Relaxed structures: P6/mmm TaB2(10-12) on F-43m CdTe(110)

3 cells of TaB2(10-12) on 2 of CdTe(110), with [10-1-1] along [001]; the film is strained by +3.9% and −0.2% in the plane and −0.4% along its normal. The learned potential PET-MAD placed the film on the substrate, for up to three pairs of terminations. DFT then relaxed up to 6 Å on each side of the interface, with the rest of the substrate held and the rest of the film rigid, and the same atoms of each slab alone.

The strained slab of P6/mmm TaB2(10-12) alone (48 B and 24 Ta atoms), relaxed in r2SCAN+rVV10:
72
Lattice="0 6.5269 0 -9.2304 0 0 0 0 24" pbc="T T F"
Ta -6.154 1.916 6.904
Ta -3.077 1.916 6.904
Ta 0 1.916 6.904
B -7.691 3.685 6.953
B -4.615 3.685 6.953
B -1.538 3.686 6.951
B -6.153 4.252 7.148
B -3.077 4.252 7.148
B 0 4.252 7.148
Ta -7.692 5.839 8.084
Ta -4.615 5.839 8.084
Ta -1.538 5.838 8.084
B -7.692 1.738 8.593
B -4.615 1.738 8.593
B -1.538 1.738 8.593
B -6.154 0.953 8.998
B -3.077 0.953 8.998
B 0 0.953 8.998
Ta -6.154 3.417 9.477
Ta -3.077 3.417 9.477
Ta 0 3.417 9.477
B -6.154 5.883 9.906
B -3.077 5.883 9.906
B 0 5.883 9.906
B -7.692 5.097 10.339
B -4.615 5.097 10.339
B -1.538 5.097 10.339
Ta -7.692 1.037 10.856
Ta -4.615 1.037 10.856
Ta -1.538 1.037 10.856
B -7.692 3.522 11.303
B -4.615 3.522 11.303
B -1.538 3.522 11.302
B -6.154 2.756 11.786
B -3.077 2.756 11.786
B 0 2.756 11.786
Ta -6.154 5.218 12.244
Ta -3.077 5.218 12.244
Ta 0 5.218 12.244
B -6.154 1.167 12.695
B -3.077 1.167 12.695
B 0 1.167 12.695
B -7.692 0.373 13.146
B -4.615 0.373 13.146
B -1.539 0.373 13.146
Ta -7.691 2.818 13.65
Ta -4.615 2.818 13.65
Ta -1.538 2.818 13.65
B -7.693 5.281 14.079
B -4.616 5.281 14.079
B -1.539 5.281 14.079
B -6.154 4.457 14.533
B -3.077 4.457 14.533
B 0 4.457 14.533
Ta -6.154 0.458 14.962
Ta -3.077 0.458 14.962
Ta 0 0.458 14.962
B -6.154 2.867 15.665
B -3.077 2.867 15.665
B 0 2.867 15.665
B -7.692 2.087 16.078
B -4.615 2.087 16.078
B -1.538 2.087 16.078
Ta -7.692 4.656 16.313
Ta -4.615 4.656 16.313
Ta -1.538 4.656 16.313
B -7.691 0.447 16.862
B -4.614 0.447 16.862
B -1.537 0.447 16.862
B -9.229 6.177 17.116
B -6.152 6.177 17.116
B -3.075 6.177 17.116

The interface (48 B, 20 Cd, 24 Ta and 20 Te atoms), relaxed in r2SCAN+rVV10:
112
Lattice="0 6.5269 0 -9.2304 0 0 0 0 46.08" pbc="T T F"
Te -4.618 5.041 6.596
Te -0.002 5.041 6.596
Cd -6.927 3.733 7.403
Cd -2.311 3.733 7.403
Cd -4.616 6.459 9.016
Cd -0.001 6.459 9.016
Te -6.926 1.579 9.145
Te -2.31 1.579 9.145
Cd -6.923 3.264 11.407
Cd -2.308 3.264 11.407
Te -4.615 4.895 11.407
Te 0 4.895 11.407
Cd -4.615 0 13.715
Cd 0 0 13.715
Te -6.923 1.632 13.715
Te -2.308 1.632 13.715
Cd -6.923 3.264 16.022
Cd -2.308 3.264 16.022
Te -4.615 4.895 16.022
Te 0 4.895 16.022
Cd -4.615 0 18.33
Cd 0 0 18.33
Te -6.923 1.632 18.33
Te -2.308 1.632 18.33
Cd -6.923 3.264 20.637
Cd -2.308 3.264 20.637
Te -4.615 4.895 20.637
Te 0 4.895 20.637
Cd -4.615 0 22.945
Cd 0 0 22.945
Te -6.923 1.632 22.945
Te -2.308 1.632 22.945
Cd -2.306 3.39 25.092
Te -9.204 4.867 25.201
Te -4.639 4.864 25.198
Cd -6.922 3.198 25.276
Te -6.918 1.297 27.349
Te -2.304 2.122 27.695
Cd -4.854 5.946 27.797
Cd -8.992 5.956 27.799
B -2.302 3.931 29.144
B -8.462 3.912 29.271
B -5.373 3.912 29.271
B -3.853 4.684 29.526
B -0.751 4.684 29.526
B -6.917 4.68 29.552
Ta -6.918 2.331 30.033
Ta -3.843 2.286 30.137
Ta -0.762 2.286 30.137
B -6.918 6.255 30.446
B -3.846 6.287 30.424
B -0.758 6.287 30.425
B -2.302 0.517 30.846
B -8.446 0.532 30.852
B -5.388 0.532 30.852
Ta -8.465 4.611 31.498
Ta -5.37 4.611 31.498
Ta -2.302 4.637 31.453
B -8.439 2.132 31.867
B -5.396 2.132 31.867
B -2.302 2.129 31.875
B -6.917 2.936 32.347
B -3.837 2.935 32.352
B -0.768 2.934 32.352
Ta -6.918 0.481 32.831
Ta -3.842 0.486 32.824
Ta -0.763 0.486 32.824
B -6.917 4.535 33.306
B -3.835 4.537 33.289
B -0.77 4.537 33.289
B -2.302 5.334 33.743
B -8.457 5.335 33.751
B -5.378 5.335 33.751
Ta -8.456 2.872 34.203
Ta -5.379 2.872 34.203
Ta -2.302 2.875 34.182
B -8.456 0.387 34.679
B -5.379 0.387 34.679
B -2.302 0.387 34.679
B -6.918 1.171 35.137
B -3.841 1.171 35.137
B -0.764 1.171 35.137
Ta -6.917 5.22 35.607
Ta -3.84 5.22 35.607
Ta -0.764 5.22 35.607
B -6.918 2.755 36.081
B -3.841 2.755 36.081
B -0.764 2.755 36.081
B -8.456 3.551 36.521
B -5.379 3.551 36.521
B -2.303 3.551 36.521
Ta -8.456 1.104 36.981
Ta -5.379 1.104 36.981
Ta -2.302 1.104 36.981
B -8.456 5.157 37.445
B -5.379 5.157 37.445
B -2.302 5.157 37.445
B -6.917 5.959 37.86
B -3.841 5.959 37.86
B -0.764 5.959 37.86
Ta -6.917 3.49 38.356
Ta -3.84 3.49 38.356
Ta -0.763 3.49 38.356
B -6.918 1.232 39.287
B -3.841 1.232 39.287
B -0.764 1.232 39.287
B -8.455 1.883 39.26
B -5.379 1.883 39.26
B -2.302 1.883 39.26
Ta -8.457 6.007 39.563
Ta -5.38 6.007 39.563
Ta -2.304 6.007 39.563

The strained slab of P6/mmm TaB2(10-12) alone (48 B and 24 Ta atoms), relaxed in r2SCAN+rVV10:
72
Lattice="0 6.5269 0 -9.2304 0 0 0 0 24" pbc="T T F"
B -8.459 3.812 6.848
B -5.382 3.812 6.848
B -2.305 3.812 6.848
B -6.92 4.608 7.112
B -3.843 4.608 7.112
B -0.767 4.608 7.112
Ta -6.92 2.283 7.682
Ta -3.844 2.283 7.682
Ta -0.767 2.283 7.682
B -6.92 6.231 7.947
B -3.843 6.231 7.947
B -0.767 6.231 7.947
B -8.459 0.485 8.362
B -5.382 0.485 8.362
B -2.305 0.485 8.362
Ta -8.459 4.619 9.034
Ta -5.382 4.619 9.034
Ta -2.305 4.619 9.034
B -8.459 2.078 9.44
B -5.382 2.078 9.44
B -2.305 2.078 9.44
B -6.92 2.898 9.893
B -3.844 2.898 9.893
B -0.767 2.898 9.893
Ta -6.92 0.441 10.379
Ta -3.844 0.441 10.379
Ta -0.767 0.441 10.379
B -6.92 4.497 10.848
B -3.843 4.497 10.848
B -0.767 4.497 10.848
B -8.459 5.295 11.308
B -5.382 5.295 11.308
B -2.305 5.295 11.308
Ta -8.459 2.836 11.753
Ta -5.382 2.836 11.753
Ta -2.305 2.836 11.753
B -8.459 0.354 12.232
B -5.382 0.354 12.232
B -2.305 0.354 12.232
B -6.921 1.138 12.69
B -3.844 1.138 12.69
B -0.767 1.138 12.69
Ta -6.92 5.187 13.16
Ta -3.843 5.187 13.16
Ta -0.766 5.187 13.16
B -6.921 2.722 13.633
B -3.844 2.722 13.633
B -0.767 2.722 13.633
B -8.459 3.519 14.074
B -5.382 3.519 14.074
B -2.305 3.519 14.074
Ta -8.458 1.071 14.534
Ta -5.382 1.071 14.534
Ta -2.305 1.071 14.534
B -8.459 5.124 14.998
B -5.382 5.124 14.998
B -2.305 5.124 14.998
B -6.92 5.926 15.412
B -3.844 5.926 15.412
B -0.767 5.926 15.412
Ta -6.92 3.457 15.909
Ta -3.843 3.457 15.909
Ta -0.766 3.457 15.909
B -6.92 1.199 16.839
B -3.844 1.199 16.839
B -0.767 1.199 16.839
B -8.458 1.85 16.812
B -5.381 1.85 16.812
B -2.305 1.85 16.812
Ta -8.46 5.974 17.116
Ta -5.383 5.974 17.116
Ta -2.306 5.974 17.116
